Relaxed crystal structures

CaLuCuSe3 (Cmcm), relaxed in HSE06:
{"group": "Cmcm", "cell": {"a": 3.969, "b": 13.176, "c": 10.464}, "sites": [["Ca", "4c", 0, 0.2426, 0.25], ["Lu", "4a", 0, 0, 0], ["Cu", "4c", 0, 0.5244, 0.25], ["Se", "4c", 0, 0.9119, 0.25], ["Se", "8f", 0, 0.3594, 0.568]]}

LiCuThSe3 (Cmcm), relaxed in HSE06:
{"group": "Cmcm", "cell": {"a": 4.083, "b": 13.056, "c": 10.845}, "sites": [["Li", "4c", 0, 0.2271, 0.25], ["Th", "4a", 0, 0, 0], ["Cu", "4c", 0, 0.5195, 0.25], ["Se", "4c", 0, 0.9088, 0.25], ["Se", "8f", 0, 0.3581, 0.5796]]}

SrAcCuSe3 (Cmcm), relaxed in HSE06:
{"group": "Cmcm", "cell": {"a": 4.279, "b": 13.567, "c": 11.627}, "sites": [["Sr", "4c", 0, 0.2475, 0.25], ["Ac", "4a", 0, 0, 0], ["Cu", "4c", 0, 0.5286, 0.25], ["Se", "4c", 0, 0.9202, 0.25], ["Se", "8f", 0, 0.3554, 0.5854]]}
